Relaxed point defects in Ag2HgSiSe2S2 (C2)

Each is one defect in a periodic cell, named by the atoms that it adds and removes. Nearby atoms may have rearranged, and its site needn't be the most stable one. Unless it was free, the lattice is the bulk crystal's, which may come from another functional.

Ag in place of one Se atom (Ag13Hg6S12Se11Si6, charge -2, atomic moments summing to 0.7 μB), loosely relaxed in r2SCAN:
48
Lattice="4.0123 -8.5282 5.2015 4.0123 8.5282 5.2015 -4.9824 0 10.3039" pbc="T T T"
S 0.474 1.627 2.069
Ag 1.562 -2.828 3.269
Ag 1.981 2.462 3.899
Se -0.291 -1.006 4.23
Hg 2.354 5.107 5.349
Se 1.897 -3.897 5.758
Se 1.966 1.47 6.306
Ag -0.231 -0.274 6.793
S 4.43 -1.498 7.024
S 4.351 4.133 6.997
S -2.11 1.272 7.267
Si 2.752 -2.774 7.58
Si 2.781 -8.077 7.885
Si 2.853 2.924 7.888
S 1.068 -1.674 8.358
S 1.228 4.115 8.593
S 1.217 -6.9 8.723
Ag -1.293 -2.638 8.895
Ag -0.985 2.86 8.86
Ag 5.681 -0.468 8.954
Ag 4.087 -3.937 9.178
Se 3.77 1.581 9.506
Se -3.42 -1.315 9.571
Hg 1.755 0.025 10.229
Hg 1.723 6.067 10.447
Hg 2 -5.07 10.515
Se -0.291 1.496 11.081
Se -0.445 -3.926 11.162
Se 5.778 -0.831 11.575
Ag -2.573 0.046 11.641
Ag 3.821 -3.448 11.943
Ag 4.224 2.687 11.907
S 2.089 -1.61 12.327
S 2.145 4.131 12.255
Si 0.454 2.921 12.726
Si 0.287 -2.647 12.881
Si 0.262 -8.438 13.054
S -1.216 4.022 13.297
S -1.336 -1.392 13.439
Ag 3.239 0.018 13.943
Se 1.239 1.721 14.543
Se 1.026 -3.953 14.637
Hg -1.056 -5.47 15.331
Hg -0.8 0.338 15.481
Se 3.559 -1.146 16.404
Ag 1.589 2.924 16.982
Ag 1.575 -2.844 17.089
S 2.517 1.269 18.682

Ag in place of one Hg atom (Ag13Hg5S12Se12Si6, charge -1), relaxed in r2SCAN:
48
Lattice="4.0123 -8.5282 5.2015 4.0123 8.5282 5.2015 -4.9824 0 10.3039" pbc="T T T"
S 0.406 1.292 1.898
Ag 1.517 2.67 3.645
Ag 1.574 -3.054 3.701
Se -0.396 -1.215 4.246
Se 1.97 -4.034 6.105
Se 1.946 1.658 6.095
Ag -0.009 -0.183 6.666
S -2.056 1.265 7.048
S 4.441 -1.545 7.142
S 4.457 4.129 7.112
Si 2.743 -2.689 7.748
Si 2.789 -8.373 7.784
Si 2.78 3.001 7.775
S 1.078 -1.549 8.447
S 1.092 4.111 8.436
Ag -0.964 -3.022 8.821
Ag -1.014 2.723 8.805
Ag 5.57 -0.142 8.873
Se -2.889 -1.178 9.401
Se 3.597 -4.011 9.452
Se 3.605 1.676 9.468
Hg 1.519 -5.394 10.337
Hg 1.518 0.286 10.339
Hg 1.519 5.981 10.342
Se -0.559 1.668 11.241
Se -0.548 -4.018 11.254
Se 5.945 -1.193 11.311
Ag 3.996 -3.021 11.888
Ag -2.536 -0.143 11.852
Ag 4.063 2.726 11.905
S 1.967 -1.539 12.256
S 1.956 4.115 12.261
Si 0.263 -8.371 12.919
Si 0.274 3.001 12.923
Si 0.311 -2.69 12.952
S -1.394 -1.554 13.565
S -1.407 4.127 13.586
S 5.098 1.254 13.652
Ag 3.047 -0.19 14.054
Se 1.083 -4.033 14.598
Se 1.106 1.667 14.611
Ag -0.969 -5.464 15.496
Hg -0.966 0.248 15.494
Hg -0.965 5.992 15.492
Se 3.444 -1.225 16.469
Ag 1.454 -3.061 17.004
Ag 1.527 2.662 17.067
S 2.637 1.284 18.81

Hg in place of one S atom (Ag12Hg7S11Se12Si6, charge +2), loosely relaxed in r2SCAN:
48
Lattice="4.0123 -8.5282 5.2015 4.0123 8.5282 5.2015 -4.9824 0 10.3039" pbc="T T T"
Hg 0.548 1.35 1.954
Ag 1.593 -3.074 3.664
Ag 1.759 3 3.996
Se -0.418 -1.286 4.235
Hg 3.97 0.287 5.237
Hg 4.033 5.88 5.296
Se 1.866 -4.113 6.1
Se 1.876 1.602 6.168
Ag -0.052 -0.29 6.661
S 4.417 -1.618 7.088
S -2.032 1.234 7.104
S 4.464 4.077 7.111
Si 2.743 -2.732 7.747
Si 2.759 3.001 7.795
S 1.095 -1.598 8.443
S 1.126 4.21 8.422
Ag -0.904 2.799 8.643
Ag 5.47 -0.164 8.809
Ag -1.014 -2.901 8.89
Se 3.527 -4.192 9.37
Se -2.975 -1.153 9.504
Se 3.612 1.659 9.452
Hg 1.547 0.259 10.347
Hg 1.483 -5.422 10.523
Hg 1.504 5.875 10.51
Se -0.485 1.818 11.147
Se 5.878 -1.244 11.237
Se -0.584 -4.007 11.268
Ag 3.958 -3.161 11.748
Ag -2.036 -0.131 11.693
Ag 3.951 2.542 11.909
S 2.008 -1.566 12.226
S 2.053 4.122 12.354
Si 0.307 -2.649 12.897
Si 0.322 3.026 12.94
Si 0.262 -8.353 12.973
Si 6.489 -0.11 13.077
S -1.32 4.264 13.481
S -1.39 -1.554 13.598
S 5.041 1.239 13.704
Ag 2.93 -0.133 14.026
Se 1.15 -4.007 14.553
Se 1.056 1.668 14.639
Hg -1.09 -5.121 15.181
Se 3.486 -1.137 16.454
Ag 1.527 -2.912 16.927
Ag 1.551 2.656 17.077
S 2.579 1.265 18.869

Hg in place of one S atom (Ag12Hg7S11Se12Si6, charge +1, atomic moments summing to 0.6 μB), relaxed in r2SCAN:
48
Lattice="4.0123 -8.5282 5.2015 4.0123 8.5282 5.2015 -4.9824 0 10.3039" pbc="T T T"
Hg 0.546 1.454 1.907
Ag 1.569 -3.091 3.648
Ag 1.74 3.058 3.993
Se -0.452 -1.338 4.278
Hg 3.927 0.259 5.216
Hg 3.942 5.947 5.318
Se 1.933 -4.118 6.074
Se 1.862 1.61 6.151
Ag -0.086 -0.303 6.672
S 4.4 -1.594 7.11
S -2.065 1.229 7.092
S 4.471 4.073 7.068
Si 2.729 -2.738 7.744
Si 2.777 3.001 7.776
S 1.094 -1.585 8.444
S 1.159 4.195 8.442
Ag -0.902 2.819 8.564
Ag -1.044 -2.848 8.893
Ag 5.543 -0.229 8.861
Se 3.49 -4.176 9.394
Se 3.655 1.655 9.416
Se -3.015 -1.148 9.515
Hg 1.563 0.332 10.312
Hg 1.399 -5.522 10.376
Hg 1.533 5.885 10.595
Se -0.475 1.859 11.124
Se -0.581 -4.02 11.242
Se 5.816 -1.266 11.301
Ag -2.033 -0.096 11.668
Ag 3.903 -3.187 11.811
Ag 4.028 2.552 11.88
S 1.975 -1.526 12.157
S 2.088 4.078 12.389
Si 0.303 -2.632 12.849
Si 0.228 -8.346 12.982
Si 0.335 3.012 12.951
Si 6.607 -0.039 13.069
S -1.28 4.272 13.506
S -1.414 -1.566 13.554
S 4.98 1.163 13.705
Ag 2.9 -0.244 14.064
Se 1.245 -3.902 14.506
Se 1.036 1.615 14.634
Hg -0.849 -5.165 15.384
Se 3.456 -1.181 16.504
Ag 1.465 -2.952 16.987
Ag 1.56 2.642 17.047
S 2.579 1.303 18.876

Hg in place of one Se atom (Ag12Hg7S12Se11Si6, charge +2), loosely relaxed in r2SCAN:
48
Lattice="4.0123 -8.5282 5.2015 4.0123 8.5282 5.2015 -4.9824 0 10.3039" pbc="T T T"
S 0.407 1.443 1.964
Ag 1.613 -3 3.555
Ag 1.658 2.494 3.786
Se -0.368 -1.202 4.214
Hg 4.045 5.919 5.261
Se 1.935 -4.032 6.044
Se 1.921 1.58 6.18
Ag -0.03 -0.355 6.683
S 4.518 -1.575 7.035
S 4.517 4.064 7.075
S -1.975 1.185 7.169
Si 2.718 -2.506 7.492
Si 2.812 -8.339 7.79
Si 2.834 2.993 7.783
S 1.208 -1.509 8.503
S 1.154 4.096 8.464
Ag -0.974 -2.736 8.6
Ag 5.555 -0.132 8.763
Ag -0.923 2.715 8.827
Hg 3.611 -4.028 9.538
Se -2.919 -1.148 9.496
Se 3.702 1.682 9.467
Hg 1.546 6.004 10.371
Hg 1.607 0.528 10.472
Hg 1.098 -5.803 10.579
Se -0.532 -3.872 11.107
Se 6.006 -1.089 11.245
Se -0.569 1.698 11.267
Ag -2.56 -0.014 11.919
Ag 3.965 2.696 11.914
S 2.023 -1.561 12.14
Ag 4.176 -2.747 12.187
S 1.951 4.155 12.27
Si 0.339 -2.65 12.884
Si 0.272 3.037 12.942
Si 0.273 -8.402 12.978
S -1.353 -1.538 13.53
S 5.096 1.284 13.631
S -1.435 4.119 13.637
Ag 3.069 -0.234 13.967
Se 1.153 -4 14.55
Se 1.135 1.629 14.555
Hg -0.946 -5.356 15.372
Hg -0.996 0.377 15.403
Se 3.47 -1.17 16.458
Ag 1.679 2.713 16.894
Ag 1.596 -3.049 17.013
S 2.618 1.316 18.751

Hg in place of one Se atom (Ag12Hg7S12Se11Si6, charge -2), relaxed in r2SCAN:
48
Lattice="4.0123 -8.5282 5.2015 4.0123 8.5282 5.2015 -4.9824 0 10.3039" pbc="T T T"
S 0.417 1.472 1.99
Ag 1.444 -3.007 3.503
Ag 1.922 2.39 3.736
Se -0.303 -1.006 4.295
Hg 3.022 5.641 5.02
Se 1.937 -4.009 5.916
Se 1.827 1.618 6.214
S 4.402 -1.334 6.885
Ag -0.186 -0.333 6.883
S 4.366 4.16 6.949
S -2.138 1.13 7.311
Si 2.911 -2.723 7.571
Si 2.827 2.982 7.799
Si 2.705 -8.09 7.969
S 1.147 -1.77 8.383
S 1.24 4.124 8.611
S 1.249 -6.829 8.82
Ag -1.002 2.865 8.769
Ag -1.254 -2.861 8.962
Ag 5.605 -0.506 8.976
Hg 4.483 -3.594 9.379
Se 3.771 1.625 9.417
Se -3.439 -1.46 9.583
Hg 1.764 0.041 10.134
Hg 1.749 6.045 10.486
Hg 2.36 -4.999 10.706
Se -0.314 1.442 10.998
Se -0.412 -4.019 11.193
Se 5.632 -0.839 11.676
Ag -2.556 -0.038 11.651
Ag 4.169 2.537 11.927
Ag 3.87 -3.119 12.195
S 2.124 4.067 12.235
S 1.952 -1.482 12.392
Si 0.413 2.86 12.661
Si 0.214 -2.647 12.868
S -1.32 3.937 13.11
Si 0.211 8.52 13.053
S -1.484 -1.498 13.463
Ag 3.218 0.164 13.987
Se 1.109 1.732 14.548
Se 1.002 -3.982 14.601
Hg -1.043 -5.501 15.318
Hg -1.04 0.398 15.307
Se 3.549 -1.186 16.362
Ag 1.498 -2.776 16.966
Ag 1.588 2.888 17.039
S 2.484 1.179 18.708

Hg in place of one Se atom (Ag12Hg7S12Se11Si6, charge +1, atomic moments summing to 0.6 μB), loosely relaxed in r2SCAN:
48
Lattice="4.0123 -8.5282 5.2015 4.0123 8.5282 5.2015 -4.9824 0 10.3039" pbc="T T T"
S 0.367 1.432 1.935
Ag 1.628 -2.983 3.544
Ag 1.667 2.49 3.724
Se -0.373 -1.206 4.171
Hg 3.998 5.885 5.254
Se 1.926 -3.966 6.03
Se 1.918 1.613 6.151
Ag -0.046 -0.33 6.613
S 4.555 -1.497 6.981
S 4.5 4.075 7.08
S -1.977 1.14 7.255
Si 2.838 -2.553 7.589
Si 2.756 -8.339 7.771
Si 2.815 2.995 7.779
S 1.193 -1.499 8.415
S 1.154 4.114 8.478
Ag -0.965 -2.789 8.695
Ag 5.528 -0.113 8.779
Ag -0.91 2.729 8.855
Se -2.959 -1.202 9.512
Se 3.666 1.699 9.478
Hg 3.506 -4.096 9.556
Hg 1.551 0.4 10.324
Hg 1.58 6.012 10.411
Hg 1.452 -5.655 10.689
Se -0.524 -3.941 11.133
Se 5.965 -1.116 11.23
Se -0.545 1.668 11.264
Ag -2.584 -0.012 11.902
Ag 4.046 2.708 11.927
Ag 4.117 -2.788 12.175
S 1.996 -1.554 12.151
S 1.977 4.15 12.27
Si 0.305 -2.655 12.858
Si 0.293 3.027 12.922
Si 0.256 -8.424 13.001
S -1.352 -1.51 13.522
S -1.431 4.117 13.579
S 5.096 1.286 13.68
Ag 3.05 -0.198 13.951
Se 1.127 -4.008 14.529
Se 1.15 1.673 14.573
Hg -0.998 -5.311 15.382
Hg -0.947 0.373 15.459
Se 3.48 -1.163 16.449
Ag 1.583 -3.029 16.964
Ag 1.656 2.725 16.956
S 2.614 1.305 18.779

Hg in place of one Se atom (Ag12Hg7S12Se11Si6, charge -1, atomic moments summing to 0.6 μB), relaxed in r2SCAN:
48
Lattice="4.0123 -8.5282 5.2015 4.0123 8.5282 5.2015 -4.9824 0 10.3039" pbc="T T T"
S 0.398 1.378 1.879
Ag 1.524 -3.091 3.516
Ag 1.797 2.342 3.672
Se -0.271 -1.096 4.249
Hg 3.355 5.834 4.989
Se 1.931 -3.987 6.004
Se 1.809 1.633 6.185
Ag -0.133 -0.361 6.825
S 4.462 -1.308 6.883
S 4.365 4.134 6.958
S -2.079 1.13 7.273
Si 2.928 -2.613 7.572
Si 2.798 2.99 7.785
Si 2.75 -8.235 7.884
S 1.197 -1.681 8.441
S 1.219 4.128 8.616
S 1.221 -7.013 8.65
Ag -1.004 2.846 8.769
Ag -1.123 -2.876 8.937
Ag 5.614 -0.471 8.96
Hg 4.393 -3.667 9.41
Se 3.758 1.644 9.405
Se -3.267 -1.392 9.543
Hg 1.696 0.198 10.236
Hg 1.712 6.074 10.455
Hg 2.215 -5.134 10.662
Se -0.394 1.584 11.113
Se -0.458 -4.014 11.222
Se 5.696 -1.062 11.556
Ag -2.494 -0.047 11.713
Ag 4.08 2.543 11.897
Ag 3.716 -3.295 12.19
S 2.081 4.129 12.262
S 1.966 -1.491 12.351
Si 0.382 2.968 12.792
Si 0.214 -2.623 12.87
Si 0.239 -8.483 13.028
S -1.411 4.016 13.312
S -1.473 -1.496 13.519
Ag 3.143 0.103 13.962
Se 1.021 -3.962 14.592
Se 1.102 1.752 14.594
Hg -1.071 -5.42 15.313
Hg -1.076 0.447 15.314
Se 3.536 -1.164 16.382
Ag 1.528 -2.807 16.961
Ag 1.58 2.87 17.082
S 2.514 1.2 18.743

Hg in place of one Ag atom (Ag11Hg7S12Se12Si6, charge +1), loosely relaxed in r2SCAN:
48
Lattice="4.0123 -8.5282 5.2015 4.0123 8.5282 5.2015 -4.9824 0 10.3039" pbc="T T T"
S 0.474 1.287 1.909
Ag 1.531 -3.051 3.712
Ag 1.477 2.681 3.712
Se -0.375 -1.196 4.252
Hg 3.923 5.874 5.227
Hg 4.018 0.368 5.298
Se 1.927 -4.07 6.131
Se 1.899 1.669 6.137
Ag -0.033 -0.176 6.684
S 4.448 -1.57 7.086
S -2.065 1.279 7.061
S 4.469 4.102 7.128
Si 2.803 -8.391 7.781
Si 2.771 -2.684 7.77
Si 2.765 3.013 7.796
S 1.073 -1.575 8.421
S 1.091 4.146 8.458
Ag -1.006 2.76 8.738
Ag -0.901 -3.094 8.824
Ag 5.512 -0.172 8.852
Se -2.94 -1.29 9.367
Se 3.608 -3.996 9.47
Se 3.622 1.684 9.473
Hg 1.523 -5.371 10.33
Hg 1.588 0.23 10.308
Hg 1.527 5.998 10.336
Se -0.501 1.709 11.172
Se -0.576 -4.053 11.268
Se 5.946 -1.168 11.296
Hg -2.38 -0.143 11.679
Ag 4.004 -2.989 11.91
Ag 3.967 2.647 11.943
S 1.945 -1.54 12.255
S 1.938 4.12 12.27
Si 0.27 -8.353 12.928
Si 0.27 -2.673 12.896
Si 0.28 2.99 12.955
S -1.429 -1.542 13.585
S -1.426 4.076 13.6
S 5.143 1.268 13.653
Ag 3.106 -0.199 14.022
Se 1.103 -3.967 14.608
Se 1.118 1.615 14.595
Hg -0.993 -5.341 15.428
Se 3.457 -1.193 16.472
Ag 1.5 2.61 17.038
Ag 1.525 -3.02 17.068
S 2.606 1.268 18.829

Si in place of one S atom (Ag12Hg6S11Se12Si7, charge -2), loosely relaxed in r2SCAN:
48
Lattice="4.0123 -8.5282 5.2015 4.0123 8.5282 5.2015 -4.9824 0 10.3039" pbc="T T T"
Si 0.719 1.151 2.128
Ag 1.45 -2.8 3.553
Ag 1.632 2.837 3.569
Se -0.582 -1.231 4.326
Hg 3.964 0.248 5.144
Hg 4.177 -5.619 5.771
Se 1.99 -3.828 6
Se 1.976 1.746 6.058
Ag 0.069 -0.058 6.613
S -2.076 1.301 6.974
S 4.429 4.144 7.12
S 4.45 -1.5 7.156
Si 2.723 -8.32 7.821
Si 2.723 -2.591 7.768
Si 2.782 2.991 7.811
S 1.064 -1.45 8.453
S 1.032 4.015 8.458
Ag -0.776 -3.174 8.698
Ag 5.622 -0.149 8.913
Ag -1.057 2.555 8.889
Se -2.759 -1.285 9.149
Se 3.516 -3.989 9.421
Se 3.637 1.667 9.494
Hg 1.427 -5.426 10.226
Hg 1.527 0.387 10.417
Hg 1.4 5.867 10.374
Se -0.592 -4.015 11.237
Se -0.6 1.606 11.332
Se 5.873 -1.218 11.353
Ag -2.681 -0.472 11.674
Ag 4.019 -3.108 11.88
Ag 4.264 2.833 11.866
S 1.977 -1.6 12.192
S 1.982 4.015 12.21
Si 0.273 -8.391 12.822
Si 0.329 -2.726 12.929
Si 0.265 3.008 12.953
S -1.336 -1.554 13.522
S 4.934 1.23 13.643
S -1.287 4.269 13.644
Ag 2.871 -0.206 14.024
Se 1.09 -4.062 14.585
Se 1.087 1.698 14.662
Hg -0.862 6.291 15.627
Se 3.363 -1.222 16.409
Ag 1.414 -3.103 17.037
Ag 1.501 2.673 17.151
S 2.685 1.242 18.796

Si in place of one S atom (Ag12Hg6S11Se12Si7, charge -1, atomic moments summing to 0.5 μB), loosely relaxed in r2SCAN:
48
Lattice="4.0123 -8.5282 5.2015 4.0123 8.5282 5.2015 -4.9824 0 10.3039" pbc="T T T"
Si 0.5 1.29 1.984
Ag 1.479 -2.836 3.489
Ag 1.821 2.484 3.601
Se -0.518 -1.212 4.282
Hg 3.985 0.238 5.213
Hg 3.985 6.064 5.244
Hg 4.031 -5.543 5.574
Se 1.874 -3.812 5.971
Se 1.929 1.643 6.142
Ag -0.017 -0.233 6.712
S -2.076 1.239 7.015
S 4.445 4.117 7.068
S 4.449 -1.542 7.166
Si 2.732 -2.672 7.743
Si 2.789 2.995 7.793
S 1.093 4.104 8.431
S 1.112 -1.531 8.522
Ag -1.045 2.752 8.712
Ag -1.085 -2.812 8.859
Ag 5.603 -0.173 8.925
Se 3.597 -4.165 9.301
Se -2.941 -1.033 9.514
Se 3.691 1.712 9.475
Hg 1.488 -5.451 10.268
Hg 1.662 0.287 10.396
Hg 1.5 5.879 10.415
Se -0.531 -4.016 11.194
Se -0.418 1.742 11.169
Se 5.822 -1.274 11.329
Ag 3.944 -3.251 11.743
Ag 4.199 2.794 11.885
Ag -2.398 0.142 11.998
S 2.024 -1.623 12.233
S 2.052 4.127 12.345
Si 0.229 -8.36 12.91
Si 0.321 -2.716 12.902
Si 0.338 3.02 12.931
Si 6.65 0.131 12.992
S -1.344 -1.554 13.529
S -1.32 4.176 13.595
S 4.918 1.205 13.652
Ag 2.954 -0.318 14.118
Se 1.025 -4.058 14.588
Se 1.089 1.614 14.592
Se 3.435 -1.289 16.523
Ag 1.422 -3.093 17.02
Ag 1.542 2.711 16.964
S 2.585 1.307 18.716

Si in place of one Se atom (Ag12Hg6S12Se11Si7, charge -2), loosely relaxed in r2SCAN:
48
Lattice="4.0123 -8.5282 5.2015 4.0123 8.5282 5.2015 -4.9824 0 10.3039" pbc="T T T"
S 0.478 1.145 1.834
Ag 1.244 2.906 3.437
Ag 1.471 -3.029 3.64
Se -0.41 -1.196 4.268
Hg 3.92 5.883 5.108
Hg 3.983 -5.395 5.305
Se 1.923 1.754 6.025
Se 1.939 -3.939 6.094
Ag -0.066 0.024 6.628
S 4.432 -1.428 7.036
S -2.185 1.305 7.041
S 4.44 4.074 7.108
Si 2.765 -8.415 7.748
Si 2.742 2.983 7.783
Si 2.835 -2.636 7.858
S 1.037 -1.499 8.313
S 1.075 4.122 8.473
Ag -1.016 2.676 8.766
Ag -0.88 -3.045 8.911
Ag 5.516 -0.259 8.953
Se -2.93 -1.283 9.397
Si 3.898 -3.85 9.476
Se 3.58 1.647 9.469
Hg 1.831 -4.948 10.277
Hg 1.507 0.153 10.274
Hg 1.539 5.949 10.389
Se -0.487 1.654 11.22
Se -0.598 -4.051 11.334
Se 5.929 -1.305 11.348
Ag 3.869 -3.143 11.805
Ag -2.389 -0.24 11.756
Ag 4.158 2.672 11.893
S 1.892 -1.55 12.35
S 2.063 4.102 12.287
Si 0.381 2.967 12.915
Si 0.258 -8.41 12.96
Si 0.199 -2.68 12.969
S 5.15 1.236 13.647
S -1.346 3.999 13.567
S -1.455 -1.533 13.655
Ag 3.171 -0.246 14.069
Se 1.192 1.631 14.603
Se 1.073 -4.01 14.655
Hg -0.961 0.387 15.505
Se 3.429 -1.275 16.512
Ag 1.521 2.617 17.088
Ag 1.376 -3.061 17.165
S 2.582 1.216 18.856

Si in place of one Se atom (Ag12Hg6S12Se11Si7, charge -1, atomic moments summing to 0.5 μB), loosely relaxed in r2SCAN:
48
Lattice="4.0123 -8.5282 5.2015 4.0123 8.5282 5.2015 -4.9824 0 10.3039" pbc="T T T"
S 0.431 1.326 1.963
Ag 1.508 -2.98 3.653
Ag 1.413 2.85 3.74
Se -0.403 -1.169 4.27
Se 1.939 -4.019 6.066
Se 1.963 1.632 6.095
Ag -0.097 -0.069 6.706
S 4.439 -1.494 7.039
S -2.168 1.309 7.023
S 4.453 4.092 7.118
Si 2.752 -8.355 7.793
Si 2.806 -2.688 7.78
Si 2.763 2.984 7.781
S 1.049 -1.565 8.355
S 1.083 4.104 8.457
Ag -1 2.644 8.771
Ag -0.941 -3.059 8.897
Ag 5.506 -0.275 8.918
Se -2.894 -1.208 9.419
Si 3.794 -3.93 9.474
Se 3.595 1.636 9.457
Hg 1.727 -4.984 10.305
Hg 1.487 0.213 10.25
Hg 1.537 5.985 10.37
Se -0.525 1.648 11.227
Se -0.629 -4.07 11.323
Se 5.972 -1.235 11.34
Ag 3.977 -3.109 11.802
Ag -2.54 -0.136 11.833
Ag 4.09 2.627 11.891
S 1.942 -1.598 12.243
S 2.032 4.113 12.253
Si 0.263 -8.395 12.942
Si 0.23 -2.688 12.92
Si 0.351 2.984 12.895
S -1.414 -1.516 13.593
S -1.337 4.073 13.585
S 5.103 1.253 13.685
Ag 3.11 -0.26 14.001
Se 1.101 -4.001 14.616
Se 1.193 1.644 14.571
Hg -0.985 -5.4 15.466
Hg -0.904 0.329 15.48
Hg -0.967 5.942 15.491
Se 3.432 -1.247 16.486
Ag 1.422 -3.054 17.13
Ag 1.483 2.581 17.06
S 2.57 1.212 18.839

Si in place of one Ag atom (Ag11Hg6S12Se12Si7, charge +3), loosely relaxed in r2SCAN:
48
Lattice="4.0123 -8.5282 5.2015 4.0123 8.5282 5.2015 -4.9824 0 10.3039" pbc="T T T"
S 0.821 1.061 1.928
Si -1.063 -0.057 2.579
Ag 1.597 -2.972 3.739
Ag 1.463 2.717 3.661
Se -0.345 -1.284 4.346
Hg 3.918 5.649 5.374
Hg 3.955 0.517 5.512
Se 1.933 -4.179 6.072
Se 1.79 1.747 6.165
Ag -0.04 -0.129 6.723
S 4.364 -1.551 7.067
S -1.998 1.37 7.176
S 4.481 4.01 7.252
Si 2.737 -2.767 7.702
Si 2.674 3.026 7.854
S 0.942 -1.776 8.307
S 0.994 4.209 8.445
Ag -1.088 -3.299 8.811
Ag 5.38 -0.057 8.826
Ag -1.209 2.983 8.907
Se 3.646 -3.986 9.443
Se -2.838 -1.187 9.61
Se 3.505 1.726 9.565
Hg 1.755 -0.075 10
Hg 1.471 5.975 10.299
Hg 1.653 -5.38 10.4
Se -0.537 -4.15 11.228
Se 6.084 -1.18 11.199
Se -0.675 1.558 11.151
Si -2.359 -0.024 11.609
Ag 4.033 -2.868 11.842
Ag 3.951 2.59 12.117
S 1.97 -1.398 12.205
S 1.817 3.939 12.212
Si 0.274 -2.572 12.667
Si 0.345 -8.256 13.021
Si 0.197 2.878 13.043
S -1.589 -1.366 13.164
S 5.424 1.26 13.626
S -1.438 4.089 13.616
Ag 3.337 -0.149 14.04
Se 1.008 -3.595 14.588
Se 1.082 1.443 14.603
Hg -1 -5.145 15.108
Se 3.546 -1.139 16.603
Ag 1.475 2.479 17.022
Ag 1.536 -2.85 17.194
S 2.617 1.272 18.907

Si in place of one Hg atom (Ag12Hg5S12Se12Si7, charge +2), relaxed in r2SCAN:
48
Lattice="4.0123 -8.5282 5.2015 4.0123 8.5282 5.2015 -4.9824 0 10.3039" pbc="T T T"
S 0.44 1.488 1.706
Ag 1.618 2.717 3.607
Ag 1.481 -3.06 3.667
Se -0.357 -1.029 4.128
Se 2.233 -4.335 5.909
Se 1.872 1.681 6.062
Ag -0.015 -0.169 6.668
S 4.522 -1.566 7.043
S -2.026 1.347 7.122
S 4.361 4.143 7.113
Si 2.697 -8.305 7.653
Si 2.925 -2.764 7.721
Si 2.677 3.028 7.764
S 1.158 -1.726 8.26
S 1.045 4.198 8.484
Ag -0.93 -3.049 8.843
Ag 5.467 -0.097 8.841
Ag -0.913 2.662 8.925
Se 3.653 -4.08 9.444
Se 3.514 1.627 9.405
Se -2.867 -1.15 9.49
Hg 1.518 -5.376 10.335
Hg 1.516 0.14 10.331
Hg 1.525 6.152 10.341
Se 5.923 -1.163 11.221
Se -0.607 -4.088 11.26
Se -0.465 1.618 11.303
Ag 3.963 2.672 11.782
Ag 3.959 -3.054 11.87
Ag -2.435 -0.09 11.88
S 2.004 4.202 12.216
S 1.882 -1.72 12.442
Si 0.379 3.026 12.936
Si 0.357 -8.304 13.049
Si 0.124 -2.768 12.979
S 5.066 1.335 13.575
S -1.311 4.136 13.589
S -1.473 -1.57 13.66
Ag 3.051 -0.181 14.056
Se 1.184 1.688 14.645
Se 0.813 -4.337 14.794
Si -0.968 -5.692 15.503
Hg -0.966 0.414 15.492
Hg -0.964 5.973 15.495
Se 3.414 -1.045 16.586
Ag 1.552 -3.073 17.042
Ag 1.423 2.711 17.108
S 2.602 1.48 19.002
